Computed properties of NbO2At (Cmcm)

This crystal was modelled from TaO2At (Cmcm; itself a constructed crystal) by replacing Ta by Nb.

rVV10: plane-wave DFT (our DFT code), gave the structure
r2SCAN+D3(BJ): meta-GGA DFT (our DFT code), relaxed for itself

Computing times, on virtual CPUs of a shared AMD EPYC server
Method | k-points | One run
rVV10 (our DFT code) | 10×9×9 | 81 s on 2 CPUs
r2SCAN+D3(BJ) (our DFT code) | 10×9×9 | 70 s on 2 CPUs
HLE17 (VASP) | 10×9×9 | not given
HISS (our DFT code) | 5×5×5 | 98 s on 6 CPUs
HSE06+D3(BJ) (our DFT code) | 5×5×5 | 75 s on 6 CPUs
One run is the wall time to compute the 8-atom cell from scratch, at fixed geometry with those k-points, plus any analysis of its bands, orbitals and charges, which differs between methods.

Spin-orbit coupling splits the 6p bands of At by 2 eV or more, so the gaps, masses and densities of states of a method without it are rough. The density of states is a broadened average over interpolated bands, and can be 20% or more from the value at the Fermi level itself. The geometry comes from the rVV10 functional, which tends to make lattice constants too large, by up to about 3%.

The crystal is orthorhombic (Cmcm). Its primitive cell in extended XYZ format, in Å:
8
Lattice="0 0 -3.8806 -3.8759 0 0 -1.938 10.8318 0" pbc="T T T"
O -1.938 1.574 -2.91
O -3.876 9.258 -0.97
O -1.938 10.139 -2.91
O -3.876 0.693 -0.97
Nb -3.876 1.386 -2.91
Nb -1.938 9.446 -0.97
At -1.938 7.008 -2.91
At -3.876 3.824 -0.97

At 0 K, rVV10 finds it unstable, with imaginary vibration at the zone centre (down to 115i cm⁻¹).

Property | Method and value
Formation energy (eV/atom) | rVV10 gives −2.144, r2SCAN+D3(BJ) gives −2.215
Volume per atom (Å³) | rVV10 gives 20.37, r2SCAN+D3(BJ) gives 19.84
Density of states at E_F (states/eV per atom) | rVV10 gives 0.11, r2SCAN+D3(BJ) gives 0.07
Highest phonon at Γ (cm⁻¹) | rVV10 gives 690, r2SCAN+D3(BJ) gives 731

It has no band gap in rVV10, and the states at the Fermi level are mainly At p and Nb d.